Relaxed structures from a DFT study of interstitial B at the Σ11 (113)[1-10] symmetric tilt grain boundary in L12 Al3Sc

They can include metastable forms and reference structures, such as a clean host or a free molecule. Learned potentials proposed many of the starting structures, and made any amorphous part.

A periodic cell (Al132BSc44), relaxed in r2SCAN with the first 24 atoms held:
177
Lattice="11.5587 0 0 -2.8897 9.5839 0 0 0 27.6791" pbc="T T T"
Al 4.335 4.705 0
Al 10.114 4.705 0
Sc 1.445 4.833 0
Sc 7.224 4.833 0
Al 0.033 9.565 0
Al 2.856 9.565 0
Al 5.812 9.565 0
Al 8.636 9.565 0
Al -0.01 2.573 1.354
Al 2.9 2.573 1.354
Al 5.769 2.573 1.354
Al 8.679 2.573 1.354
Al 1.445 7.404 1.386
Al 7.224 7.404 1.386
Sc -1.445 7.397 1.471
Sc 4.335 7.397 1.471
Sc -1.445 7.397 26.208
Sc 4.335 7.397 26.208
Al -0.01 2.573 26.325
Al 2.9 2.573 26.325
Al 5.769 2.573 26.325
Al 8.679 2.573 26.325
Al 1.445 7.404 26.293
Al 7.224 7.404 26.293
Sc 4.335 0.412 2.616
Sc 10.113 0.412 2.617
Al 1.445 0.466 2.559
Al 7.224 0.466 2.559
Al 0.009 5.19 2.554
Al 2.883 5.19 2.555
Al 5.787 5.19 2.555
Al 8.661 5.19 2.554
Sc 1.445 3.048 3.837
Sc 7.225 3.049 3.836
Al 4.335 3.051 3.812
Al 10.114 3.051 3.808
Al 0.004 7.843 3.853
Al 2.887 7.844 3.854
Al 5.782 7.844 3.854
Al 8.665 7.844 3.854
Sc -1.444 5.662 5.04
Sc 4.335 5.662 5.048
Al 0.001 0.876 5.07
Al 2.887 0.876 5.07
Al 5.782 0.877 5.069
Al 8.666 0.875 5.07
Al 1.445 5.667 5.052
Al 7.225 5.667 5.052
Al -0.001 3.497 6.308
Al 2.89 3.494 6.305
Al 5.779 3.494 6.304
Al 8.671 3.498 6.308
Al -1.444 8.272 6.314
Sc 1.446 8.28 6.308
Al 4.335 8.275 6.32
Sc 7.223 8.28 6.308
Sc 1.443 1.306 7.535
Al 4.338 1.313 7.526
Sc 7.226 1.311 7.528
Al 10.11 1.316 7.529
Al -0.003 6.1 7.538
Al 2.89 6.1 7.54
Al 5.78 6.1 7.543
Al 8.67 6.101 7.54
Al 1.446 3.927 8.787
Sc 4.333 3.929 8.797
Al 7.223 3.922 8.792
Sc 10.114 3.936 8.807
Al 0.006 8.71 8.769
Al 2.897 8.717 8.779
Al 5.776 8.722 8.782
Al 8.659 8.714 8.773
Al 0 1.747 9.982
Al 2.887 1.741 9.977
Al 5.791 1.737 9.975
Al 8.661 1.743 9.98
Al -1.444 6.549 10.026
Sc 1.462 6.549 10.023
Al 4.333 6.53 10.033
Sc 7.206 6.55 10.027
Sc -1.444 9.181 11.217
Al 0.015 4.413 11.287
Al 2.897 4.378 11.285
Al 5.767 4.385 11.287
Al 8.659 4.42 11.288
Al 1.438 9.123 11.271
Al 7.231 9.139 11.278
Sc 4.333 9.158 11.309
Sc 4.333 2.162 12.349
Al 1.446 2.179 12.448
Al 7.224 2.241 12.422
Sc 10.116 2.213 12.355
Al 2.896 6.949 12.508
Al -0.011 7.023 12.492
Al 5.774 6.96 12.507
Al 8.681 7.035 12.492
Al 0.04 0.029 13.839
Al 2.836 0.008 13.838
Al 5.763 0.178 13.839
Al 8.685 0.197 13.837
Sc 1.443 4.746 13.839
Al 4.333 4.754 13.838
Sc 7.229 4.789 13.839
Al -1.443 4.895 13.838
B 4.338 8.148 13.839
Al 1.438 2.179 15.228
Al 2.895 6.949 15.17
Al -0.013 7.023 15.186
Al 5.772 6.959 15.171
Al 8.681 7.034 15.186
Sc 4.326 2.162 15.328
Al 7.217 2.241 15.255
Sc 10.108 2.212 15.323
Al 0.013 4.412 16.39
Al 2.893 4.378 16.393
Al 5.765 4.384 16.391
Al 8.655 4.421 16.39
Al 1.436 9.123 16.406
Al 7.229 9.139 16.398
Sc 4.333 9.158 16.368
Sc -1.446 9.181 16.46
Al 4.332 6.531 17.645
Sc 7.205 6.55 17.65
Al -0.003 1.747 17.695
Al 2.884 1.74 17.702
Al 5.787 1.738 17.702
Al 8.658 1.742 17.699
Al -1.445 6.55 17.652
Sc 1.461 6.549 17.654
Al 1.444 3.927 18.891
Sc 4.332 3.929 18.881
Al 7.221 3.923 18.886
Sc 10.112 3.936 18.871
Al 0.003 8.709 18.908
Al 2.894 8.717 18.899
Al 5.773 8.722 18.895
Al 8.657 8.714 18.904
Sc 1.442 1.307 20.143
Al 10.109 1.317 20.15
Al -0.004 6.101 20.14
Al 2.888 6.1 20.137
Al 5.778 6.1 20.135
Al 8.669 6.1 20.139
Al 4.336 1.314 20.152
Sc 7.224 1.312 20.15
Al -0.003 3.497 21.37
Al 2.888 3.494 21.374
Al 5.777 3.495 21.374
Al 8.669 3.498 21.371
Al -1.447 8.272 21.364
Sc 1.444 8.28 21.371
Al 4.333 8.274 21.357
Sc 7.221 8.28 21.37
Al 0.001 0.876 22.609
Al 2.888 0.877 22.609
Al 5.781 0.877 22.61
Al 8.666 0.876 22.609
Sc -1.446 5.662 22.638
Al 1.443 5.666 22.626
Sc 4.333 5.662 22.63
Al 7.224 5.667 22.626
Sc 1.444 3.049 23.842
Sc 7.224 3.049 23.843
Al 0.003 7.844 23.825
Al 2.886 7.844 23.825
Al 5.781 7.844 23.824
Al 8.665 7.843 23.825
Al 4.334 3.05 23.867
Al 10.113 3.05 23.87
Sc 4.335 0.412 25.062
Sc 10.113 0.411 25.062
Al 1.444 0.467 25.12
Al 7.224 0.466 25.121
Al 0.008 5.189 25.124
Al 2.881 5.19 25.124
Al 5.786 5.189 25.123
Al 8.66 5.191 25.125

A periodic cell (Al132BSc44), relaxed in r2SCAN with the first 24 atoms held:
177
Lattice="11.5587 0 0 -2.8897 9.5839 0 0 0 27.6791" pbc="T T T"
Al 4.335 4.705 0
Al 10.114 4.705 0
Sc 1.445 4.833 0
Sc 7.224 4.833 0
Al 0.033 9.565 0
Al 2.856 9.565 0
Al 5.812 9.565 0
Al 8.636 9.565 0
Al -0.01 2.573 1.354
Al 2.9 2.573 1.354
Al 5.769 2.573 1.354
Al 8.679 2.573 1.354
Al 1.445 7.404 1.386
Al 7.224 7.404 1.386
Sc -1.445 7.397 1.471
Sc 4.335 7.397 1.471
Sc -1.445 7.397 26.208
Sc 4.335 7.397 26.208
Al -0.01 2.573 26.325
Al 2.9 2.573 26.325
Al 5.769 2.573 26.325
Al 8.679 2.573 26.325
Al 1.445 7.404 26.293
Al 7.224 7.404 26.293
Sc 4.335 0.412 2.614
Sc 10.113 0.412 2.616
Al 1.445 0.466 2.556
Al 7.224 0.466 2.558
Al 0.008 5.19 2.551
Al 2.883 5.19 2.551
Al 5.788 5.189 2.552
Al 8.662 5.19 2.552
Sc 1.445 3.049 3.833
Al 4.336 3.05 3.807
Sc 7.225 3.049 3.832
Al 10.114 3.051 3.806
Al 0.004 7.843 3.849
Al 2.888 7.845 3.851
Al 5.782 7.843 3.851
Al 8.666 7.843 3.851
Sc -1.444 5.662 5.036
Al 1.445 5.666 5.048
Sc 4.335 5.66 5.04
Al 7.225 5.665 5.048
Al 0.002 0.875 5.064
Al 2.888 0.876 5.064
Al 5.782 0.875 5.064
Al 8.665 0.876 5.067
Al -0.004 3.495 6.3
Al 2.891 3.493 6.3
Al 5.778 3.493 6.301
Al 8.668 3.497 6.303
Al -1.444 8.271 6.31
Sc 1.447 8.28 6.3
Al 4.335 8.272 6.311
Sc 7.223 8.279 6.303
Sc 1.441 1.307 7.523
Al 4.333 1.315 7.516
Sc 7.222 1.308 7.531
Al 10.111 1.316 7.521
Al 0 6.097 7.53
Al 2.895 6.094 7.534
Al 5.78 6.093 7.539
Al 8.67 6.099 7.535
Al 1.445 3.924 8.777
Sc 4.336 3.922 8.802
Al 7.229 3.922 8.782
Sc 10.113 3.933 8.799
Al 0.003 8.708 8.759
Al 2.891 8.708 8.766
Al 5.783 8.713 8.769
Al 8.661 8.717 8.767
Al -0.002 1.748 9.977
Al 2.865 1.737 9.954
Al 5.788 1.744 9.974
Al 8.671 1.747 9.97
Al -1.44 6.55 10.02
Sc 1.455 6.534 10.005
Al 4.336 6.541 10.025
Sc 7.224 6.54 10.019
Sc -1.443 9.187 11.213
Sc 4.329 9.183 11.229
Al 0.015 4.402 11.283
Al 2.893 4.396 11.289
Al 5.778 4.4 11.307
Al 8.67 4.409 11.274
Al 1.445 9.099 11.27
Al 7.221 9.139 11.271
Sc 4.27 2.135 12.33
Al 7.237 2.224 12.421
Sc 10.114 2.209 12.362
Al 1.422 2.184 12.452
Al 0 7.017 12.483
Al 2.911 7.001 12.488
Al 5.771 7.035 12.488
Al 8.713 7.052 12.477
Al 0.02 0.036 13.84
Al 8.613 0.083 13.838
B 5.798 3.103 13.831
Sc 1.472 4.753 13.839
Al 4.38 4.815 13.838
Al -1.393 4.903 13.838
Sc 7.329 4.881 13.841
Al -0.066 9.571 13.839
Al 2.907 9.566 13.838
Al 1.418 2.183 15.225
Al -0.001 7.017 15.195
Al 2.911 7.001 15.191
Al 5.77 7.036 15.189
Al 8.713 7.053 15.202
Sc 4.269 2.138 15.345
Al 7.232 2.226 15.254
Sc 10.11 2.209 15.316
Al 0.015 4.402 16.395
Al 2.892 4.397 16.39
Al 5.778 4.401 16.375
Al 8.668 4.41 16.405
Al 1.444 9.1 16.406
Al 7.22 9.14 16.406
Sc 4.328 9.185 16.448
Sc -1.444 9.188 16.465
Al -0.004 1.749 17.7
Al 2.865 1.738 17.724
Al 5.786 1.746 17.702
Al 8.67 1.746 17.709
Sc 1.455 6.535 17.673
Al 4.335 6.543 17.654
Sc 7.224 6.541 17.658
Al -1.44 6.551 17.659
Al 1.445 3.925 18.901
Sc 4.336 3.923 18.877
Al 7.228 3.924 18.896
Sc 10.112 3.933 18.88
Al 0.001 8.709 18.918
Al 2.889 8.709 18.912
Al 5.781 8.714 18.908
Al 8.66 8.717 18.912
Sc 7.221 1.309 20.147
Al -0.001 6.098 20.148
Al 2.894 6.095 20.144
Al 5.779 6.094 20.139
Al 8.669 6.099 20.144
Sc 1.44 1.308 20.156
Al 4.332 1.316 20.163
Al 10.111 1.318 20.157
Al -0.004 3.496 21.378
Al 2.89 3.494 21.379
Al 5.777 3.493 21.377
Al 8.667 3.498 21.376
Al -1.446 8.271 21.368
Sc 1.446 8.28 21.378
Al 4.334 8.272 21.367
Sc 7.222 8.279 21.375
Al 0.002 0.876 22.614
Al 2.889 0.877 22.615
Al 5.782 0.876 22.614
Al 8.665 0.877 22.612
Sc -1.446 5.663 22.642
Al 1.444 5.666 22.631
Sc 4.334 5.661 22.638
Al 7.224 5.665 22.63
Sc 1.444 3.05 23.845
Sc 7.224 3.049 23.847
Al 0.003 7.845 23.828
Al 2.888 7.844 23.828
Al 5.781 7.844 23.826
Al 8.666 7.844 23.828
Al 4.335 3.049 23.871
Al 10.114 3.051 23.872
Sc 4.335 0.412 25.065
Sc 10.113 0.412 25.063
Al 1.445 0.467 25.123
Al 7.224 0.466 25.122
Al 0.008 5.19 25.127
Al 2.881 5.191 25.128
Al 5.787 5.189 25.127
Al 8.66 5.191 25.127

A periodic cell (Al132BSc44), relaxed in r2SCAN with the first 24 atoms held:
177
Lattice="11.5587 0 0 -2.8897 9.5839 0 0 0 27.6791" pbc="T T T"
Al 4.335 4.705 0
Al 10.114 4.705 0
Sc 1.445 4.833 0
Sc 7.224 4.833 0
Al 0.033 9.565 0
Al 2.856 9.565 0
Al 5.812 9.565 0
Al 8.636 9.565 0
Al -0.01 2.573 1.354
Al 2.9 2.573 1.354
Al 5.769 2.573 1.354
Al 8.679 2.573 1.354
Al 1.445 7.404 1.386
Al 7.224 7.404 1.386
Sc -1.445 7.397 1.471
Sc 4.335 7.397 1.471
Sc -1.445 7.397 26.208
Sc 4.335 7.397 26.208
Al -0.01 2.573 26.325
Al 2.9 2.573 26.325
Al 5.769 2.573 26.325
Al 8.679 2.573 26.325
Al 1.445 7.404 26.293
Al 7.224 7.404 26.293
Al 0.008 5.189 2.548
Al 2.882 5.19 2.548
Al 5.787 5.189 2.548
Al 8.663 5.189 2.548
Sc 4.335 0.412 2.611
Sc 10.114 0.411 2.612
Al 1.445 0.466 2.553
Al 7.224 0.467 2.553
Sc 1.445 3.048 3.827
Al 4.336 3.049 3.803
Sc 7.226 3.05 3.829
Al 10.115 3.049 3.804
Al 0.003 7.846 3.845
Al 2.889 7.848 3.846
Al 5.782 7.846 3.845
Al 8.667 7.845 3.846
Sc -1.444 5.66 5.029
Al 1.446 5.667 5.031
Sc 4.336 5.661 5.028
Al 7.226 5.667 5.04
Al 0.004 0.875 5.06
Al 2.888 0.876 5.059
Al 5.783 0.878 5.06
Al 8.666 0.876 5.061
Al -0.002 3.491 6.292
Al 2.895 3.492 6.291
Al 5.78 3.495 6.294
Al 8.67 3.495 6.296
Al -1.444 8.274 6.304
Sc 1.447 8.28 6.292
Al 4.337 8.275 6.302
Sc 7.225 8.282 6.293
Sc 1.445 1.311 7.522
Al 4.336 1.319 7.51
Sc 7.227 1.313 7.524
Al 10.115 1.316 7.517
Al -0.001 6.091 7.51
Al 2.893 6.092 7.509
Al 5.785 6.094 7.518
Al 8.666 6.093 7.519
Al 0.004 8.722 8.747
Al 2.889 8.72 8.746
Al 1.447 3.915 8.773
Sc 4.338 3.927 8.785
Al 7.225 3.92 8.787
Sc 10.114 3.928 8.787
Al 5.789 8.716 8.758
Al 8.664 8.716 8.759
Sc 1.446 6.532 9.934
Al 0.003 1.74 9.975
Al 2.89 1.74 9.975
Al 5.781 1.742 9.976
Al 8.672 1.741 9.979
Al -1.448 6.543 9.978
Al 4.339 6.543 9.978
Sc 7.226 6.539 9.998
Sc -1.447 9.175 11.203
Sc 4.339 9.17 11.197
Al 0.017 4.392 11.278
Al 2.882 4.399 11.273
Al 5.78 4.393 11.282
Al 8.666 4.388 11.287
Al 1.446 9.119 11.253
Al 7.226 9.112 11.273
Sc 4.34 2.169 12.363
Al 7.224 2.167 12.449
Sc 10.118 2.165 12.367
Al -0.086 6.96 12.408
Al 2.977 6.962 12.407
Al 1.456 2.199 12.451
Al 5.766 7.003 12.489
Al 8.683 7.001 12.49
Al 0.072 0.005 13.839
Sc 7.22 4.739 13.839
Al -1.462 4.853 13.839
Sc 1.447 4.867 13.839
Al 4.351 4.855 13.837
B 1.444 7.487 13.839
Al 0.067 9.473 13.838
Al 2.817 9.466 13.839
Al 5.711 9.579 13.838
Al 1.444 2.199 15.227
Al 7.212 2.166 15.225
Al 5.764 7.003 15.187
Al 8.681 7.002 15.187
Sc 4.327 2.169 15.314
Sc 10.106 2.166 15.311
Al -0.087 6.962 15.268
Al 2.976 6.963 15.27
Al 0.012 4.393 16.399
Al 2.876 4.399 16.405
Al 5.777 4.392 16.394
Al 8.66 4.39 16.391
Al 1.441 9.12 16.425
Al 7.223 9.112 16.403
Sc -1.449 9.177 16.475
Sc 4.336 9.17 16.48
Al -0.003 1.741 17.702
Al 2.885 1.741 17.704
Al 5.775 1.742 17.7
Al 8.667 1.741 17.701
Al -1.451 6.544 17.699
Sc 1.441 6.533 17.743
Al 4.336 6.543 17.699
Sc 7.223 6.539 17.68
Al 1.442 3.916 18.905
Sc 4.334 3.928 18.893
Al 7.221 3.92 18.891
Sc 10.11 3.929 18.89
Al -0.001 8.721 18.931
Al 2.885 8.721 18.931
Al 5.785 8.716 18.92
Al 8.66 8.717 18.918
Sc 1.442 1.312 20.157
Al 4.332 1.32 20.168
Sc 7.224 1.313 20.154
Al 10.112 1.317 20.162
Al -0.004 6.092 20.168
Al 2.89 6.092 20.169
Al 5.782 6.093 20.16
Al 8.663 6.093 20.159
Al -0.005 3.492 21.386
Al 2.892 3.493 21.388
Al 5.778 3.496 21.384
Al 8.667 3.495 21.383
Al -1.447 8.274 21.374
Sc 1.443 8.281 21.387
Al 4.333 8.274 21.376
Sc 7.222 8.282 21.385
Al 0.002 0.876 22.619
Al 2.887 0.877 22.62
Al 5.781 0.877 22.619
Al 8.665 0.876 22.618
Sc -1.446 5.66 22.648
Al 1.443 5.666 22.647
Al 7.223 5.666 22.638
Sc 4.334 5.661 22.651
Sc 7.224 3.05 23.849
Al 0 7.847 23.832
Al 2.887 7.847 23.833
Al 5.781 7.846 23.832
Al 8.666 7.845 23.832
Sc 1.443 3.049 23.852
Al 4.334 3.048 23.875
Al 10.113 3.049 23.875
Sc 4.335 0.412 25.068
Sc 10.113 0.411 25.067
Al 1.444 0.467 25.127
Al 7.224 0.467 25.127
Al 0.007 5.188 25.131
Al 2.88 5.19 25.131
Al 5.787 5.188 25.131
Al 8.661 5.189 25.131

A periodic cell (Al132BSc44), relaxed in r2SCAN with the first 24 atoms held:
177
Lattice="11.5587 0 0 -2.8897 9.5839 0 0 0 27.6791" pbc="T T T"
Al 4.335 4.705 0
Al 10.114 4.705 0
Sc 1.445 4.833 0
Sc 7.224 4.833 0
Al 0.033 9.565 0
Al 2.856 9.565 0
Al 5.812 9.565 0
Al 8.636 9.565 0
Al -0.01 2.573 1.354
Al 2.9 2.573 1.354
Al 5.769 2.573 1.354
Al 8.679 2.573 1.354
Al 1.445 7.404 1.386
Al 7.224 7.404 1.386
Sc -1.445 7.397 1.471
Sc 4.335 7.397 1.471
Sc -1.445 7.397 26.208
Sc 4.335 7.397 26.208
Al -0.01 2.573 26.325
Al 2.9 2.573 26.325
Al 5.769 2.573 26.325
Al 8.679 2.573 26.325
Al 1.445 7.404 26.293
Al 7.224 7.404 26.293
Sc 4.334 0.412 2.612
Sc 10.114 0.411 2.612
Al 1.445 0.466 2.556
Al 7.225 0.465 2.556
Al 0.008 5.19 2.55
Al 2.882 5.191 2.552
Al 5.788 5.19 2.553
Al 8.661 5.19 2.551
Sc 1.446 3.05 3.827
Sc 7.225 3.048 3.833
Al 10.115 3.05 3.805
Al 4.335 3.051 3.808
Al 0.002 7.845 3.848
Al 2.886 7.845 3.849
Al 5.783 7.845 3.85
Al 8.666 7.845 3.851
Sc -1.444 5.661 5.035
Al 1.446 5.667 5.045
Sc 4.335 5.665 5.042
Al 7.224 5.668 5.045
Al 0.005 0.875 5.061
Al 2.885 0.875 5.061
Al 5.782 0.875 5.06
Al 8.666 0.874 5.061
Al 0.003 3.494 6.292
Al 2.888 3.496 6.295
Al 5.778 3.496 6.298
Al 8.671 3.496 6.298
Al -1.445 8.274 6.305
Sc 1.448 8.283 6.3
Al 4.334 8.275 6.315
Sc 7.22 8.282 6.304
Sc 1.446 1.308 7.529
Al 4.333 1.315 7.512
Sc 7.225 1.311 7.515
Al 10.116 1.317 7.51
Al 0.002 6.098 7.521
Al 2.891 6.101 7.53
Al 5.777 6.1 7.533
Al 8.669 6.098 7.526
Al 1.448 3.919 8.778
Sc 4.329 3.935 8.784
Al 7.225 3.919 8.796
Sc 10.122 3.933 8.784
Al 0.006 8.712 8.756
Al 2.893 8.717 8.787
Al 5.77 8.726 8.79
Al 8.66 8.72 8.758
Al 5.771 1.735 9.945
Al 0.006 1.743 9.976
Al 2.899 1.733 9.982
Al 8.688 1.732 9.951
Sc 1.441 6.522 9.993
Sc 7.226 6.547 9.994
Al -1.439 6.552 10.003
Al 4.327 6.567 10.026
Al 1.424 9.094 11.246
Sc -1.456 9.169 11.205
Al 0.013 4.391 11.278
Al 2.893 4.366 11.283
Al 5.753 4.441 11.271
Al 8.707 4.457 11.277
Al 7.221 9.122 11.262
Sc 4.311 9.244 11.356
Al 7.252 2.397 12.171
Sc 10.127 2.192 12.35
Sc 4.397 2.139 12.365
Al 1.465 2.173 12.445
Al 2.899 6.935 12.471
Al -0.01 7.005 12.483
Al 5.763 6.993 12.48
Al 8.673 7.026 12.486
Al 0.051 0.034 13.84
Al 2.785 0.008 13.838
B 7.044 1.107 13.838
Sc 1.434 4.72 13.839
Al 4.332 4.827 13.838
Sc 7.229 4.798 13.839
Al -1.443 4.867 13.838
Al 2.581 9.275 13.84
Al 5.938 9.438 13.838
Al 1.456 2.173 15.233
Al 2.897 6.937 15.208
Al -0.013 7.004 15.195
Al 5.76 6.993 15.197
Al 8.671 7.026 15.193
Sc 4.388 2.14 15.313
Sc 10.118 2.191 15.329
Al 7.244 2.397 15.507
Sc 4.309 9.244 16.322
Al 0.01 4.39 16.4
Al 2.888 4.366 16.396
Al 5.75 4.441 16.407
Al 8.701 4.456 16.402
Al 1.42 9.093 16.43
Al 7.218 9.121 16.415
Sc -1.459 9.169 16.473
Al 0.001 1.744 17.702
Al 2.894 1.733 17.698
Al 5.767 1.736 17.733
Al 8.683 1.732 17.728
Sc 1.438 6.521 17.684
Sc 7.224 6.547 17.684
Al -1.441 6.552 17.676
Al 4.325 6.568 17.653
Al 1.445 3.919 18.901
Sc 4.326 3.935 18.895
Al 7.222 3.919 18.883
Sc 10.119 3.932 18.895
Al 0.002 8.711 18.922
Al 2.889 8.717 18.892
Al 5.765 8.725 18.887
Al 8.657 8.72 18.921
Sc 1.444 1.308 20.15
Al 2.888 6.101 20.148
Al 5.775 6.1 20.145
Al 4.331 1.317 20.168
Sc 7.222 1.312 20.164
Al 10.114 1.317 20.168
Al 0 6.098 20.157
Al 8.667 6.098 20.152
Al 0.001 3.495 21.386
Al 2.886 3.495 21.384
Al 5.776 3.496 21.38
Al 8.668 3.496 21.38
Al -1.447 8.273 21.373
Sc 1.446 8.283 21.378
Al 4.331 8.274 21.363
Sc 7.217 8.282 21.374
Al 0.004 0.874 22.618
Al 2.885 0.876 22.618
Al 5.78 0.875 22.619
Al 8.665 0.875 22.618
Sc -1.446 5.661 22.644
Al 1.444 5.667 22.634
Sc 4.333 5.665 22.637
Al 7.222 5.668 22.634
Sc 7.223 3.048 23.846
Al 0.002 7.846 23.829
Al 2.886 7.845 23.83
Al 5.782 7.845 23.828
Al 8.666 7.845 23.828
Sc 1.444 3.05 23.851
Al 10.114 3.049 23.873
Al 4.333 3.05 23.871
Sc 4.334 0.412 25.067
Sc 10.113 0.411 25.066
Al 1.444 0.466 25.125
Al 7.224 0.466 25.125
Al 0.008 5.19 25.128
Al 2.881 5.192 25.127
Al 5.787 5.19 25.126
Al 8.659 5.191 25.128

A periodic cell (Al132BSc44), relaxed in r2SCAN with the first 24 atoms held:
177
Lattice="11.5587 0 0 -2.8897 9.5839 0 0 0 27.6791" pbc="T T T"
Al 4.335 4.705 0
Al 10.114 4.705 0
Sc 1.445 4.833 0
Sc 7.224 4.833 0
Al 0.033 9.565 0
Al 2.856 9.565 0
Al 5.812 9.565 0
Al 8.636 9.565 0
Al -0.01 2.573 1.354
Al 2.9 2.573 1.354
Al 5.769 2.573 1.354
Al 8.679 2.573 1.354
Al 1.445 7.404 1.386
Al 7.224 7.404 1.386
Sc -1.445 7.397 1.471
Sc 4.335 7.397 1.471
Sc -1.445 7.397 26.208
Sc 4.335 7.397 26.208
Al -0.01 2.573 26.325
Al 2.9 2.573 26.325
Al 5.769 2.573 26.325
Al 8.679 2.573 26.325
Al 1.445 7.404 26.293
Al 7.224 7.404 26.293
Al 1.445 0.467 2.549
Al 0.009 5.192 2.545
Al 2.883 5.193 2.544
Al 5.788 5.192 2.544
Al 8.661 5.193 2.545
Sc 4.336 0.414 2.606
Sc 10.112 0.414 2.607
Al 7.225 0.469 2.553
Sc 1.445 3.052 3.818
Al 4.338 3.054 3.795
Sc 7.225 3.055 3.821
Al 10.112 3.054 3.798
Al 0.004 7.851 3.843
Al 2.887 7.853 3.846
Al 5.783 7.852 3.846
Al 8.665 7.851 3.844
Al -0.001 0.881 5.044
Al 2.889 0.881 5.043
Sc -1.448 5.672 5.026
Al 1.445 5.677 5.032
Sc 4.34 5.67 5.021
Al 7.226 5.674 5.04
Al 5.786 0.884 5.056
Al 8.665 0.883 5.058
Al -0.007 3.505 6.269
Al 2.897 3.504 6.267
Al 5.788 3.5 6.282
Al 8.664 3.502 6.285
Al -1.447 8.282 6.3
Sc 1.44 8.299 6.295
Al 4.338 8.285 6.299
Sc 7.23 8.294 6.296
Sc 1.445 1.322 7.478
Al 4.334 1.329 7.501
Sc 7.227 1.318 7.535
Al 10.115 1.326 7.503
Al -0.01 6.119 7.505
Al 2.898 6.114 7.499
Al 5.788 6.105 7.514
Al 8.666 6.111 7.521
Sc 4.347 3.939 8.748
Al 1.444 3.954 8.699
Al 7.226 3.917 8.784
Sc 10.102 3.944 8.752
Al -0.014 8.746 8.777
Al 2.886 8.726 8.75
Al 5.79 8.713 8.758
Al 8.68 8.731 8.785
Al 0.064 1.808 9.921
Al 2.825 1.814 9.923
Al 5.761 1.746 9.997
Al 8.693 1.741 9.996
Al 4.335 6.532 10
Sc 7.222 6.514 9.996
Al -1.443 6.571 10.014
Sc 1.447 6.556 9.951
Al 0.071 4.359 11.166
Al 2.821 4.364 11.174
Al 1.448 9.108 11.246
Al 7.223 9.1 11.248
Sc 4.332 9.153 11.196
Al 8.691 4.349 11.278
Al 5.757 4.355 11.283
Sc -1.442 9.289 11.319
B 1.443 2.536 11.675
Sc 4.148 2.156 12.344
Sc 10.307 2.152 12.341
Al 7.227 2.163 12.451
Al 0.005 6.918 12.45
Al 8.694 6.939 12.466
Al 2.874 6.966 12.465
Al 5.772 6.99 12.483
Al 1.452 1.616 13.559
Al 5.855 0.007 13.825
Al 8.59 0.008 13.827
Sc 1.45 4.54 13.797
Sc 7.216 4.72 13.831
Al -1.434 4.816 13.808
Al 4.32 4.827 13.81
Al 0.253 9.288 13.842
Al 8.425 9.293 13.849
Al 7.218 2.162 15.228
Al -0.001 6.939 15.192
Al 8.693 6.932 15.207
Al 2.886 6.992 15.175
Al 5.758 6.981 15.192
Sc 4.24 2.152 15.318
Sc 10.198 2.153 15.32
Al 1.443 2.47 15.861
Al 5.777 4.365 16.389
Al 8.658 4.353 16.399
Al -0.076 4.494 16.437
Al 2.964 4.508 16.42
Al 1.456 9.091 16.418
Al 7.21 9.081 16.417
Sc -1.445 9.206 16.41
Sc 4.332 9.153 16.471
Al 5.779 1.736 17.69
Al 8.665 1.73 17.693
Al 4.343 6.548 17.687
Sc 7.218 6.511 17.681
Al -1.456 6.565 17.682
Sc 1.448 6.551 17.71
Al -0.081 1.672 17.815
Al 2.967 1.672 17.816
Al 1.443 3.898 18.877
Sc 4.349 3.929 18.918
Al 7.22 3.909 18.899
Sc 10.093 3.929 18.918
Al -0.01 8.699 18.922
Al 2.882 8.715 18.927
Al 5.789 8.708 18.924
Al 8.667 8.696 18.919
Sc 1.443 1.298 20.193
Al 4.345 1.313 20.204
Sc 7.224 1.303 20.155
Al 10.101 1.311 20.204
Al 0 6.086 20.166
Al 2.889 6.09 20.168
Al 5.781 6.092 20.163
Al 8.662 6.09 20.163
Al -0.001 3.493 21.392
Al 2.888 3.494 21.393
Al 5.782 3.491 21.394
Al 8.662 3.491 21.395
Al -1.448 8.261 21.381
Sc 1.442 8.276 21.388
Al 4.334 8.265 21.376
Sc 7.223 8.274 21.39
Al 0.001 0.867 22.634
Al 2.887 0.868 22.633
Al 5.787 0.868 22.629
Al 8.66 0.868 22.629
Al 1.444 5.664 22.645
Al 7.223 5.664 22.645
Sc -1.447 5.657 22.652
Sc 4.334 5.657 22.653
Al 0.003 7.841 23.836
Al 2.888 7.842 23.835
Al 5.779 7.843 23.835
Al 8.665 7.84 23.837
Sc 1.444 3.045 23.853
Al 4.335 3.044 23.878
Sc 7.223 3.046 23.855
Al 10.112 3.045 23.878
Sc 4.335 0.408 25.072
Sc 10.112 0.409 25.072
Al 1.445 0.465 25.135
Al 7.223 0.466 25.132
Al 0.008 5.187 25.133
Al 2.881 5.188 25.134
Al 5.787 5.187 25.134
Al 8.661 5.188 25.134
